Relaxed surfaces of YGeI (P-3m1)

Miller indices refer to the conventional cell with roughly a = 4.2 Å, c = 11.7 Å. A slab's termination, or an adsorbate's site, needn't be the most stable one. Unless it was free, the lattice is the bulk crystal's, which may come from another functional.

A (0001) slab (2 Ge, 2 I and 2 Y atoms), relaxed in r2SCAN:
6
Lattice="4.3013 0 0 -2.1506 3.725 0 0 0 23.0232" pbc="T T F"
I 2.151 1.242 7.65
Y 0 0 9.64
Ge 0 2.483 11.348
Ge 2.151 1.242 11.675
Y 0 0 13.383
I 0 2.483 15.374
